Relaxed crystal structures

K2CuInP2 (Ibam), relaxed in r2SCAN:
{"group": "Ibam", "cell": {"a": 5.939, "b": 15.456, "c": 6.201}, "sites": [["K", "8j", 0.7423, 0.1753, 0], ["In", "4a", 0, 0, 0.25], ["Cu", "4b", 0.5, 0, 0.25], ["P", "8j", 0.2612, 0.0937, 0]]}

Rb3CuAg2P2 (C2/m), relaxed in r2SCAN:
{"group": "C2/m", "cell": {"a": 10.327, "b": 6.173, "c": 7.785, "beta": 116.79}, "sites": [["Rb", "4i", 0.0881, 0, 0.278], ["Rb", "2d", 0.5, 0, 0.5], ["Cu", "2b", 0, 0.5, 0], ["Ag", "4e", 0.25, 0.25, 0], ["P", "4i", 0.2715, 0, 0.7694]]}

Cs2RbCu3P2 (R-3m), relaxed in r2SCAN:
{"group": "R-3m", "cell": {"a": 6.204, "c": 20.349}, "sites": [["Cs", "6c", 0, 0, 0.0924], ["Rb", "3b", 0, 0, 0.5], ["Cu", "9e", 0.5, 0, 0], ["P", "6c", 0, 0, 0.2684]]}

Cs4CuAgP2 (C2/m), relaxed in r2SCAN:
{"group": "C2/m", "cell": {"a": 7.748, "b": 11.05, "c": 6.37, "beta": 90.93}, "sites": [["Cs", "8j", 0.1485, 0.3312, 0.2496], ["Cu", "2a", 0, 0, 0], ["Ag", "2c", 0, 0, 0.5], ["P", "4i", 0.22, 0, 0.23]]}
